Relaxed structures from a DFT study of an O vacancy near the interface of HfO2/SiO2 on Si0.75Ge0.25(001) strained to Si

They can include metastable forms and reference structures, such as a clean host or a free molecule. Learned potentials proposed many of the starting structures, and made any amorphous part.

A periodic cell (Ge22H4Hf33O129Si100, charge +1, net moment 1 μB), relaxed in HSE06:
288
Lattice="10.8885 0 0 0 10.8885 0 1.0626 -0.3853 38.1647" pbc="T T T"
O 2.808 2.77 0.102
O 8.276 8.147 0.146
Si 4.024 3.851 0.235
Si 9.457 9.262 0.21
Si 1.572 1.74 0.34
Si 1.978 7.063 0.298
Si 4.034 9.397 0.3
Si 7.184 6.98 0.409
Si 7.477 1.799 0.5
Si 9.105 3.57 0.507
Si 0.218 8.136 1.516
Ge 2.797 0.062 1.573
Si 8.49 0.051 1.647
Si 5.648 2.771 1.624
Si 3.046 5.51 1.645
Ge 5.555 8.178 1.639
Ge 10.923 2.753 1.773
Ge 8.275 5.394 1.755
Si 4.26 1.388 2.962
Ge 1.519 4.226 3.004
Si 9.776 6.801 2.981
Si 1.478 9.532 2.992
Ge 6.981 9.625 2.98
Si 6.875 4.102 3.149
Si 4.297 6.815 3.129
Si 9.725 1.304 3.195
Si 5.577 0.057 4.393
Si 8.303 2.734 4.447
Ge 2.893 2.756 4.373
Si 2.873 8.217 4.389
Ge 8.365 8.176 4.363
Si 0.218 -0.03 4.493
Si 0.165 5.523 4.453
Si 5.614 5.486 4.534
Si 1.545 1.393 5.825
Si 6.925 1.395 5.776
Si 4.215 4.127 5.805
Si 9.688 4.125 5.801
Si 1.52 6.879 5.776
Si 6.999 6.854 5.843
Si 9.695 9.541 5.796
Si 4.24 9.575 5.79
Ge 8.312 0.036 7.152
Si 2.921 0.074 7.193
Ge 5.554 2.739 7.181
Si 11.052 2.764 7.178
Ge 2.864 5.51 7.177
Si 8.367 5.508 7.2
Si 5.614 8.225 7.182
Ge 11.023 8.177 7.201
Si 9.688 1.406 8.544
Si 4.223 1.405 8.641
Si 1.495 4.143 8.566
Ge 6.948 4.154 8.564
Si 9.671 6.842 8.643
Si 4.265 6.858 8.559
Ge 1.515 9.612 8.575
Si 6.955 9.581 8.578
Si 10.981 0.056 9.948
Si 5.64 0.059 9.97
Ge 8.312 2.734 9.97
Si 2.857 2.832 9.956
Si 5.572 5.509 9.958
Si 11.061 5.485 9.975
Ge 2.914 8.215 9.978
Si 8.309 8.258 9.973
Si 1.444 1.455 11.223
Si 9.675 4.138 11.3
Si 6.917 6.894 11.279
Si 4.311 9.6 11.326
Si 6.956 1.381 11.427
Si 4.238 4.167 11.377
Si 1.512 6.858 11.36
Si 9.637 9.627 11.405
Ge 2.898 0.16 12.542
Ge 8.316 5.555 12.627
Ge 10.926 2.694 12.691
Si 2.915 5.581 12.746
Si 11.045 8.249 12.702
Si 5.596 2.774 12.754
Ge 5.619 8.215 12.784
Si 8.287 0.065 12.889
Ge 1.497 4.13 13.948
Si 1.562 9.677 13.919
Si 6.952 4.202 14.046
Si 4.238 1.39 14.098
Si 9.678 6.904 14.063
Si 9.592 1.425 14.321
Si 4.171 6.949 14.251
Ge 6.969 9.56 14.367
Si 2.611 2.565 15.274
Si 10.848 5.304 15.264
Si 0.484 0.268 15.373
Si 5.855 5.771 15.397
Si 3.203 8.839 15.367
Si 5.002 10.472 15.414
Si 8.499 3.221 15.51
Si 8.199 7.872 15.622
O 1.534 1.45 15.788
O 9.722 4.249 15.894
O 7.004 6.799 15.955
H 0.727 5.959 16.345
O 3.08 3.325 16.637
H 5.239 0.003 16.827
O 5.351 5.042 16.797
O 11.191 10.336 16.786
O 7.648 3.004 16.939
O 2.465 8.707 16.86
O 8.926 8.114 17.087
Si 1.302 9.457 17.724
Si 2.589 3.446 18.159
O 1.064 4.019 18.227
O 10.092 6.003 18.209
Si 9.816 7.593 18.339
Si 5.11 5.131 18.365
O 11.232 8.359 18.428
Si 7.772 3.174 18.529
O 3.729 4.438 18.823
O 2.047 10.357 18.844
O 2.763 2.028 18.881
O 9.282 3.615 18.85
Si 10.591 4.622 18.886
O 6.561 4.407 19.139
O 7.264 1.859 19.281
Si 2.146 0.814 19.746
O 8.987 7.824 19.735
O 0.628 1.295 20.078
O 6.67 10.223 20.104
Si 7.497 0.712 20.429
O 10.893 4.858 20.433
O 9.11 0.457 20.474
Si 6.558 4.893 20.898
O 2.994 0.578 21.086
Si 10.41 1.068 21.201
O 6.451 6.479 21.171
Si 9.18 7.96 21.33
Hf 5.997 8.817 21.316
O 7.944 4.291 21.362
O 5.265 4.09 21.453
O 3.265 5.737 21.744
O 10.293 8.933 21.802
O 7.099 1.244 21.875
O 4.204 8.177 21.914
Hf 9.87 4.465 22.022
O 10.125 2.435 22.089
O 9.308 6.53 22.126
O 7.783 8.448 22.117
O 1.598 7.745 22.202
O 2.884 3.125 22.332
Si 3.908 4.356 22.29
Si 3.04 7.176 22.435
O 10.99 0.248 22.472
O 5.462 10.213 22.689
Hf 3.221 1.044 23.013
O 11.383 4.834 23.329
Hf 0.729 9.223 23.25
Hf 7.622 6.609 23.411
O 2.645 9.939 23.45
Hf 6.579 0.804 23.736
O 4.962 1.945 23.761
O 1.61 1.792 23.873
O 3.881 4.625 23.93
O 6.52 4.996 23.856
Hf 10.471 1.512 24.123
O 8.927 4.819 24.067
O 3.365 7.204 24.111
O 5.901 7.546 24.058
O 8.433 1.927 24.173
Hf 4.481 9.149 24.225
Hf 1.925 3.79 24.349
O 11.49 7.773 24.748
Hf 10.46 5.979 24.913
O 8.733 7.353 24.895
O 10.696 10.567 24.875
O 6.231 10.061 25.04
Hf 7.539 3.572 25.082
Hf 5.079 5.89 25.073
O 3.756 0.369 25.253
O 11.053 3.057 25.406
O 1.418 5.45 25.642
O 6.605 1.599 25.738
O 5.648 4.009 25.938
O 2.777 2.979 26.041
Hf 4.637 2.185 26.134
Hf 2.182 7.294 26.099
O 3.736 8.723 26.115
O 6.717 6.208 26.423
O 3.791 5.997 26.613
O 8.635 9.673 26.65
O 9.812 5.959 26.77
Hf 8.309 7.509 26.931
Hf 10.534 10.39 26.925
Hf 6.82 10.539 26.916
O 1.496 0.735 27.01
O 8.022 3.682 26.991
O 1.275 9.062 26.988
Hf 3.037 10.397 27.027
O 9.969 1.425 27.149
Hf 0.976 2.667 27.308
O 4.808 0.594 27.543
O 6.531 8.703 27.731
Hf 6.511 4.779 27.938
O 5.072 3.174 28.177
O 1.946 6.89 28.182
O 9.945 7.865 28.219
O 10.417 3.868 28.345
O 7.371 0.982 28.353
Hf 8.896 2.439 28.503
O 2.335 3.719 28.456
Hf 3.293 5.49 28.604
O 7.996 6.072 28.646
Hf 9.935 5.797 28.927
O 5.211 6.193 28.961
O 2.778 9.64 28.999
O 10.633 10.291 29.001
Hf 0.813 8.468 29.123
Hf 5.689 1.647 29.384
O 0.955 1.826 29.49
O 7.295 3.385 29.521
Hf 5.783 8.17 29.543
O 5.46 10.362 29.863
O 3.769 1.413 30.022
O 11.105 6.867 30.252
O 9.301 1.843 30.395
Hf 2.402 2.893 30.354
O 2.967 5.023 30.502
O 7.379 8.086 30.54
Hf 10.911 0.446 30.725
Hf 3.62 10.269 30.652
O 9.548 4.615 30.888
O 4.396 8.354 30.999
O 0.9 9.307 31.024
O 5.855 2.461 31.375
Hf 7.933 3.199 31.526
O 1.974 0.796 31.734
O 1.078 3.648 31.769
Si 10.597 4.445 32.099
Si 7.731 8.335 32.098
O 3.511 3.312 32.22
O 7.088 4.876 32.227
O 9.192 7.775 32.341
Hf 11.181 7.81 32.302
O 9.895 0.063 32.412
O 2.411 7.153 32.406
O 7.5 9.888 32.444
Hf 2.532 5.129 32.603
O 7.817 1.648 32.734
Si 4.848 2.544 32.665
O 11.258 5.754 32.757
O 3.244 9.783 32.811
O 6.517 7.537 32.923
O 4.285 1.059 33.028
Si 8.423 0.198 33.06
Si 2.776 0.42 33.126
O 4.746 5.892 33.086
Hf 4.075 7.888 33.112
O 9.788 3.532 33.201
Si 6.393 5.881 33.249
O 5.439 3.268 33.998
O 11.189 8.672 34.082
O 1.949 0.725 34.441
O 2.457 5.16 34.559
O 8.257 0.028 34.68
O 7.199 5.782 34.658
Si 9.994 3.38 34.867
O 3.433 7.56 34.955
O 11.518 2.824 35.204
O 8.8 2.45 35.383
O 9.64 4.855 35.409
O 9.271 7.41 35.393
O 3.492 2.481 35.473
Si 5.114 2.747 35.531
Si 10.76 8.093 35.521
O 6.201 1.525 35.65
Si 1.964 1.897 35.577
Si 8.499 6.006 35.62
Si 2.451 6.406 35.59
Si 7.81 1.198 35.703
O 11.835 6.939 35.857
O 5.431 3.735 36.788
O 10.809 9.158 36.774
O 1.862 1.218 37.041
O 2.849 5.855 37.066
O 7.882 5.949 37.117
O 8.123 0.758 37.213
H 10.655 3.611 37.346
H 5.746 9.595 37.262
O 3.974 7.928 37.983

A periodic cell (Ge22H4Hf33O129Si100), relaxed in HSE06:
288
Lattice="10.8885 0 0 0 10.8885 0 1.0626 -0.3853 38.1647" pbc="T T T"
O 2.843 2.747 0.107
Si 4.046 3.842 0.241
O 8.313 8.123 0.157
Si 9.478 9.255 0.218
Si 1.596 1.73 0.341
Si 1.999 7.05 0.299
Si 4.069 9.377 0.297
Si 7.205 6.972 0.416
Si 7.495 1.786 0.505
Si 9.132 3.548 0.509
Si 0.245 8.121 1.512
Ge 2.825 0.041 1.56
Si 8.51 0.034 1.646
Si 5.673 2.756 1.627
Si 3.065 5.492 1.643
Ge 5.583 8.163 1.647
Ge 8.299 5.373 1.747
Ge 0.061 2.732 1.778
Si 4.293 1.357 2.952
Ge 1.553 4.196 3.002
Si 9.81 6.771 2.969
Si 1.516 9.503 2.983
Ge 7.017 9.598 2.981
Si 6.911 4.074 3.146
Si 4.33 6.783 3.123
Si 9.76 1.271 3.188
Si 5.609 0.023 4.384
Ge 2.927 2.718 4.362
Si 8.34 2.696 4.434
Si 0.197 5.488 4.442
Ge 8.401 8.139 4.352
Si 2.908 8.18 4.378
Si 5.647 5.45 4.524
Si 0.254 10.821 4.48
Si 1.585 1.347 5.809
Si 6.969 1.351 5.759
Si 4.255 4.082 5.79
Si 9.73 4.076 5.784
Si 1.561 6.833 5.759
Si 7.04 6.809 5.828
Si 4.281 9.528 5.775
Si 9.738 9.496 5.781
Ge 8.352 -0.015 7.134
Si 2.962 0.022 7.171
Si 0.205 2.711 7.159
Ge 5.599 2.69 7.156
Ge 2.905 5.461 7.16
Si 8.407 5.453 7.176
Ge 11.064 8.124 7.178
Si 5.654 8.173 7.165
Si 9.735 1.347 8.524
Si 1.544 4.08 8.541
Ge 6.992 4.098 8.54
Si 4.314 6.799 8.543
Ge 1.566 9.546 8.547
Si 4.281 1.341 8.606
Si 9.72 6.775 8.611
Si 7.004 9.516 8.556
Si 5.685 -0.012 9.941
Si 11.03 -0.02 9.913
Ge 8.352 2.672 9.942
Si 2.926 2.767 9.912
Si 5.623 5.446 9.939
Si 11.109 5.42 9.944
Si 8.355 8.175 9.94
Ge 2.961 8.152 9.958
Si 1.53 1.369 11.152
Si 9.717 4.079 11.26
Si 1.566 6.781 11.331
Si 6.971 6.821 11.267
Si 4.37 9.523 11.308
Si 7 1.306 11.389
Si 4.296 4.092 11.35
Si 9.692 9.527 11.359
Ge 2.955 0.083 12.515
Ge 11.01 2.612 12.575
Ge 8.365 5.478 12.621
Si 5.65 2.697 12.728
Si 2.978 5.509 12.715
Si 11.098 8.158 12.676
Si 8.331 -0.047 12.812
Ge 5.666 8.132 12.776
Ge 1.543 4.042 13.864
Si 1.645 9.563 13.882
Si 7.021 4.095 14.03
Si 4.287 1.314 14.076
Si 9.721 1.288 14.141
Si 9.74 6.823 14.059
Si 4.239 6.841 14.25
Ge 7.027 9.485 14.344
Si 2.629 2.487 15.217
Si 10.9 5.178 15.216
Si 0.546 0.147 15.309
Si 8.637 2.993 15.336
Si 5.916 5.649 15.417
Si 3.263 8.739 15.361
Si 5.053 10.391 15.39
Si 8.252 7.798 15.614
O 1.571 1.35 15.715
O 9.787 4.084 15.787
O 7.065 6.715 15.874
H 0.782 5.78 16.322
O 3.035 3.302 16.555
O 7.895 2.424 16.681
O 11.211 10.235 16.725
H 5.294 -0.072 16.799
O 5.414 5.013 16.823
O 2.495 8.646 16.84
O 8.915 8.034 17.102
Si 1.29 9.346 17.695
Si 2.665 3.334 18.123
O 10.086 5.892 18.149
Si 7.681 2.93 18.218
O 1.143 3.973 18.295
Si 5.597 4.337 18.279
Si 9.806 7.472 18.345
O 11.23 8.229 18.37
O 9.193 3.503 18.634
O 2.669 1.836 18.7
O 4.037 3.997 18.747
Si 10.529 4.468 18.806
O 1.956 10.225 18.878
O 7.283 1.67 19.157
O 6.098 5.408 19.404
Si 2.058 0.735 19.689
O 9.016 7.72 19.767
O 0.566 1.267 20.06
O 6.632 10.15 20.123
Si 7.47 0.644 20.39
O 10.717 4.717 20.378
O 9.076 0.373 20.513
O 2.926 0.591 21.037
Si 6.397 5.177 20.975
Si 10.354 1.062 21.196
O 7.823 4.541 21.346
Si 9.2 7.992 21.357
Hf 5.992 8.836 21.433
O 5.268 4.181 21.605
O 6.358 6.678 21.607
O 10.358 8.964 21.717
O 7.054 1.249 21.818
O 3.243 5.784 21.822
Hf 9.731 4.481 22.001
O 4.153 8.256 22.036
O 10.029 2.438 22.06
O 9.328 6.598 22.23
O 7.846 8.569 22.16
O 2.848 3.171 22.341
O 1.554 7.731 22.292
Si 3.878 4.396 22.36
O 10.956 0.281 22.487
Si 3.013 7.215 22.52
O 5.411 10.28 22.734
Hf 3.135 1.057 22.945
O 11.285 4.837 23.316
Hf 0.681 9.253 23.265
O 2.573 9.981 23.436
Hf 7.57 6.645 23.456
Hf 6.571 0.865 23.699
O 4.888 1.963 23.747
O 1.562 1.83 23.858
O 3.828 4.632 24.011
O 6.465 5.031 23.983
Hf 10.42 1.553 24.108
O 8.855 4.879 24.111
O 8.395 1.999 24.169
O 3.34 7.236 24.194
O 5.875 7.621 24.185
Hf 1.836 3.842 24.338
Hf 4.435 9.207 24.273
O 11.451 7.847 24.802
Hf 10.414 6.054 24.888
O 8.704 7.446 24.931
O 10.635 10.622 24.892
Hf 5.039 5.941 25.147
O 6.205 10.164 25.056
O 3.7 0.351 25.217
Hf 7.493 3.627 25.171
O 11 3.076 25.415
O 1.364 5.501 25.62
O 6.569 1.688 25.698
Hf 4.535 2.203 25.877
O 2.706 3.015 26.046
O 5.578 4.025 26.084
Hf 2.147 7.331 26.16
O 3.702 8.788 26.173
O 6.684 6.282 26.492
O 3.745 6.044 26.661
O 8.599 9.775 26.676
O 9.775 6.013 26.763
Hf 6.814 -0.239 26.918
Hf 8.289 7.59 26.936
Hf 10.519 10.436 26.943
O 1.449 0.782 27.013
O 1.271 9.128 27.025
O 7.977 3.764 27.068
Hf 3.011 10.479 27.063
O 9.922 1.465 27.2
Hf 0.927 2.719 27.315
O 4.687 0.894 27.504
O 6.499 8.827 27.723
Hf 6.501 4.924 28.054
O 1.933 6.911 28.22
O 9.964 7.943 28.18
O 7.255 1.143 28.345
O 10.377 3.923 28.357
Hf 8.864 2.506 28.537
O 2.235 3.791 28.472
O 4.903 3.674 28.615
Hf 3.364 5.478 28.643
O 8.014 6.18 28.703
Hf 9.946 5.867 28.903
O 5.206 6.397 29.003
O 2.765 9.722 29.025
O 10.617 10.335 29.024
Hf 0.823 8.516 29.131
Hf 5.591 1.884 29.363
O 0.915 1.875 29.515
O 7.29 3.47 29.568
Hf 5.762 8.334 29.55
O 5.398 10.485 29.807
O 3.724 1.51 30.054
O 11.058 6.941 30.267
O 9.262 1.874 30.424
Hf 2.353 2.975 30.355
O 2.889 5.108 30.528
O 7.371 8.213 30.535
Hf 10.888 0.489 30.737
Hf 3.601 10.367 30.677
O 9.537 4.647 30.916
O 0.898 9.359 31.039
O 4.406 8.482 31.053
O 5.851 2.494 31.404
Hf 7.925 3.24 31.557
O 1.941 0.845 31.757
O 1.062 3.687 31.818
Si 10.581 4.492 32.127
Si 7.71 8.408 32.099
O 3.509 3.389 32.215
O 7.071 4.921 32.245
Hf 11.158 7.865 32.299
O 9.877 0.095 32.431
O 2.395 7.214 32.418
O 9.169 7.848 32.356
O 7.463 9.952 32.477
Hf 2.514 5.187 32.611
Si 4.825 2.598 32.672
O 7.815 1.705 32.791
O 11.239 5.81 32.77
O 6.507 7.59 32.917
O 3.211 9.839 32.856
O 4.245 1.12 33.036
Si 8.411 0.245 33.082
Si 2.739 0.472 33.146
O 4.731 5.953 33.099
Hf 4.053 7.952 33.121
O 9.777 3.579 33.237
Si 6.378 5.94 33.251
O 5.422 3.305 34.013
O 11.183 8.704 34.098
O 1.916 0.778 34.462
O 2.442 5.194 34.571
O 8.266 0.057 34.703
O 7.185 5.839 34.664
Si 9.985 3.42 34.895
O 3.419 7.601 34.976
O 11.51 2.873 35.241
O 8.799 2.484 35.426
O 9.626 4.893 35.439
O 9.263 7.447 35.412
O 3.485 2.516 35.497
Si 5.109 2.774 35.539
Si 10.757 8.12 35.53
Si 1.954 1.941 35.599
Si 8.485 6.046 35.627
Si 2.445 6.438 35.597
Si 7.808 1.225 35.717
O 6.198 1.552 35.659
O 11.829 6.966 35.881
O 5.44 3.753 36.801
O 10.812 9.182 36.788
O 1.865 1.239 37.054
O 2.848 5.86 37.066
O 7.865 5.974 37.124
O 8.114 0.762 37.223
H 5.787 9.567 37.259
H 10.686 3.593 37.353
O 4.013 7.903 37.988

A periodic cell (Ge22H4Hf33O130Si100), relaxed in r2SCAN:
289
Lattice="10.8885 0 0 0 10.8885 0 1.0626 -0.3853 38.1647" pbc="T T T"
O 2.843 2.751 0.076
O 8.313 8.12 0.125
Si 4.048 3.848 0.222
Si 9.478 9.255 0.199
Si 1.596 1.732 0.325
Si 2.001 7.043 0.288
Si 4.072 9.374 0.276
Si 7.21 6.962 0.402
Si 7.506 1.787 0.478
Si 9.146 3.559 0.48
Ge 2.831 0.042 1.54
Si 0.248 8.124 1.496
Si 8.518 0.039 1.631
Si 5.681 2.76 1.602
Si 3.072 5.494 1.636
Ge 5.591 8.166 1.626
Ge 8.309 5.375 1.734
Ge 0.069 2.742 1.76
Si 4.298 1.364 2.935
Ge 1.559 4.199 2.994
Si 9.813 6.779 2.961
Si 1.522 9.51 2.968
Ge 7.022 9.602 2.966
Si 6.918 4.077 3.132
Si 4.338 6.795 3.108
Si 9.768 1.282 3.171
Ge 8.406 8.151 4.346
Si 5.618 0.032 4.371
Ge 2.936 2.727 4.354
Si 8.349 2.703 4.426
Si 0.207 5.498 4.434
Si 2.916 8.19 4.369
Si 5.655 5.463 4.511
Si 0.261 10.834 4.467
Si 1.592 1.36 5.801
Si 6.979 1.359 5.754
Si 4.262 4.097 5.783
Si 9.738 4.088 5.779
Si 1.57 6.845 5.756
Si 7.045 6.822 5.822
Si 4.289 9.541 5.767
Si 9.744 9.511 5.774
Ge 8.36 -0.004 7.138
Ge 5.616 2.712 7.145
Si 2.971 0.037 7.165
Si 0.214 2.726 7.159
Ge 2.911 5.474 7.162
Si 8.414 5.467 7.171
Ge 11.073 8.141 7.171
Si 5.662 8.188 7.165
Si 9.741 1.365 8.527
Ge 7.003 4.115 8.541
Si 4.321 6.815 8.546
Ge 1.573 9.563 8.542
Si 4.296 1.367 8.588
Si 1.547 4.099 8.551
Si 9.727 6.794 8.601
Si 7.012 9.53 8.565
Si 5.694 0.026 9.935
Si 11.042 -0.001 9.913
Si 2.952 2.789 9.906
Si 5.637 5.465 9.946
Si 8.365 8.179 9.948
Ge 8.365 2.697 9.951
Si 11.099 5.443 9.953
Ge 2.967 8.172 9.956
Si 1.556 1.393 11.14
Si 9.707 4.109 11.292
Si 1.566 6.804 11.33
Si 6.988 6.825 11.293
Si 4.374 9.562 11.29
Si 7.006 1.342 11.4
Si 4.314 4.112 11.362
Si 9.701 9.541 11.357
Ge 2.959 0.102 12.519
Ge 11.062 2.657 12.557
Si 2.982 5.534 12.709
Ge 8.336 5.469 12.701
Ge 5.685 8.192 12.75
Si 11.102 8.178 12.687
Si 8.343 -0.024 12.803
Si 5.667 2.731 12.768
Ge 1.571 4.072 13.896
Si 1.646 9.593 13.893
Si 4.293 1.33 14.082
Si 9.771 1.317 14.079
Si 9.747 6.845 14.081
Si 6.986 4.099 14.175
Si 4.238 6.919 14.191
Ge 7.039 9.522 14.352
Si 2.65 2.502 15.243
Si 10.923 5.211 15.24
Si 0.548 0.177 15.317
Si 8.715 2.965 15.339
Si 3.263 8.776 15.373
Si 5.062 10.42 15.408
Si 5.841 5.766 15.45
Si 8.26 7.833 15.628
O 1.574 1.377 15.748
O 9.822 4.101 15.811
O 7.071 6.749 15.896
H 0.804 5.825 16.342
O 3.081 3.288 16.596
O 8.187 2.192 16.682
O 11.199 10.261 16.733
H 5.305 -0.034 16.815
O 5.097 5.431 16.864
O 2.489 8.673 16.852
O 8.915 8.084 17.119
Si 1.288 9.383 17.71
O 6.481 3.584 18.016
Si 2.603 3.381 18.138
Si 7.857 2.741 18.169
O 1.075 3.975 18.233
O 10.046 5.921 18.162
Si 5.314 4.675 18.267
Si 9.797 7.511 18.363
O 11.229 8.263 18.397
O 9.228 3.486 18.663
O 2.697 1.915 18.788
O 3.833 4.236 18.797
Si 10.513 4.5 18.808
O 1.966 10.282 18.875
O 7.419 1.556 19.154
O 5.957 5.601 19.431
Si 2.073 0.773 19.73
O 9.003 7.755 19.786
O 0.565 1.297 20.07
O 6.647 10.117 20.152
Si 7.512 0.592 20.436
O 10.744 4.75 20.379
O 9.11 0.299 20.593
Si 6.384 5.23 20.95
O 2.919 0.594 21.09
Si 10.373 1.062 21.221
O 7.831 4.58 21.236
Si 9.2 8.023 21.377
Hf 5.991 8.849 21.486
O 5.276 4.2 21.577
O 6.375 6.71 21.64
O 10.369 8.99 21.724
O 7.063 1.236 21.837
O 3.238 5.793 21.789
Hf 9.722 4.494 21.981
O 4.14 8.269 22.039
O 10.014 2.447 22.067
O 9.333 6.614 22.236
O 7.859 8.604 22.208
O 2.857 3.168 22.339
Si 3.881 4.407 22.335
O 1.547 7.746 22.284
O 11.005 0.305 22.51
Si 3.003 7.217 22.506
O 5.346 10.332 22.746
Hf 3.184 1.079 23.003
O 11.293 4.826 23.308
Hf 0.686 9.267 23.273
Hf 7.579 6.672 23.465
O 2.575 9.992 23.498
Hf 6.535 0.884 23.73
O 4.912 2.021 23.797
O 1.578 1.831 23.894
O 6.464 5.059 23.929
O 3.819 4.672 23.982
Hf 10.42 1.566 24.12
O 8.853 4.87 24.093
O 8.383 1.999 24.176
O 3.324 7.239 24.188
O 5.87 7.647 24.175
Hf 1.865 3.836 24.332
Hf 4.425 9.219 24.283
O 11.444 7.83 24.789
Hf 10.415 6.028 24.889
O 8.716 7.441 24.949
O 10.622 10.622 24.893
O 6.221 10.138 25.044
Hf 7.487 3.628 25.12
Hf 5.028 5.957 25.111
O 3.733 0.39 25.278
O 10.999 3.094 25.421
O 1.37 5.49 25.629
O 6.566 1.662 25.767
O 5.596 4.062 25.995
Hf 4.587 2.237 26.14
O 2.725 3.02 26.054
Hf 2.128 7.331 26.122
O 3.699 8.758 26.178
O 6.681 6.256 26.47
O 3.74 6.026 26.655
O 8.597 9.722 26.69
O 9.784 5.989 26.77
Hf 8.277 7.555 26.945
Hf 10.495 10.427 26.933
Hf 6.785 10.593 26.92
O 1.458 0.774 27.024
O 7.991 3.728 27.027
O 1.235 9.103 27.018
Hf 3.006 10.443 27.057
O 9.929 1.461 27.172
Hf 0.94 2.709 27.298
O 4.766 0.654 27.571
O 6.476 8.754 27.735
Hf 6.469 4.823 27.971
O 5.007 3.238 28.23
O 1.886 6.908 28.212
O 9.913 7.904 28.236
O 7.337 1.027 28.373
O 10.392 3.901 28.36
Hf 8.866 2.48 28.519
O 2.289 3.758 28.471
Hf 3.258 5.52 28.621
O 7.973 6.096 28.682
Hf 9.91 5.828 28.922
O 5.177 6.236 28.992
O 2.742 9.67 29.024
O 10.59 10.327 29.026
Hf 11.664 8.503 29.139
Hf 5.654 1.696 29.391
O 0.922 1.852 29.506
O 7.256 3.416 29.544
Hf 5.748 8.206 29.543
O 5.431 10.393 29.887
O 3.733 1.437 30.042
O 11.066 6.897 30.277
O 9.273 1.877 30.421
Hf 2.372 2.915 30.356
O 2.95 5.05 30.53
O 7.351 8.103 30.539
Hf 10.883 0.478 30.738
Hf 3.592 10.294 30.67
O 9.508 4.646 30.888
O 4.362 8.37 31.012
O 0.876 9.336 31.046
O 5.818 2.491 31.386
Hf 7.901 3.22 31.534
O 1.943 0.819 31.754
O 1.039 3.667 31.771
Si 10.556 4.467 32.097
Si 7.69 8.357 32.099
O 7.062 4.906 32.224
O 3.466 3.32 32.252
Hf 11.146 7.828 32.297
O 9.863 0.083 32.428
O 2.37 7.167 32.412
O 9.153 7.801 32.367
O 7.454 9.914 32.434
Hf 2.489 5.14 32.605
Si 4.816 2.562 32.676
O 7.77 1.67 32.755
O 11.213 5.77 32.78
O 3.212 9.794 32.833
O 6.476 7.561 32.931
O 4.265 1.071 33.048
Si 8.383 0.217 33.058
Si 2.75 0.435 33.138
O 4.709 5.899 33.093
Hf 4.039 7.9 33.108
O 9.746 3.539 33.193
Si 6.358 5.901 33.25
O 5.431 3.289 34.001
O 11.184 8.686 34.086
O 1.927 0.732 34.459
O 2.425 5.15 34.567
O 8.226 0.029 34.681
O 7.171 5.796 34.66
Si 9.967 3.391 34.856
O 3.399 7.564 34.962
O 11.494 2.838 35.193
O 8.772 2.464 35.392
O 9.627 4.87 35.398
O 9.248 7.429 35.392
O 3.474 2.511 35.475
Si 5.1 2.768 35.529
Si 10.746 8.1 35.516
Si 1.946 1.921 35.575
Si 8.481 6.018 35.61
Si 2.424 6.401 35.591
Si 7.787 1.202 35.701
O 6.176 1.534 35.666
O 11.806 6.932 35.873
O 5.435 3.766 36.777
O 10.81 9.176 36.763
O 1.851 1.238 37.042
O 2.84 5.835 37.061
O 7.876 5.941 37.115
O 8.123 0.739 37.203
H 5.788 9.563 37.235
H 10.706 3.612 37.326
O 4.021 7.891 37.961
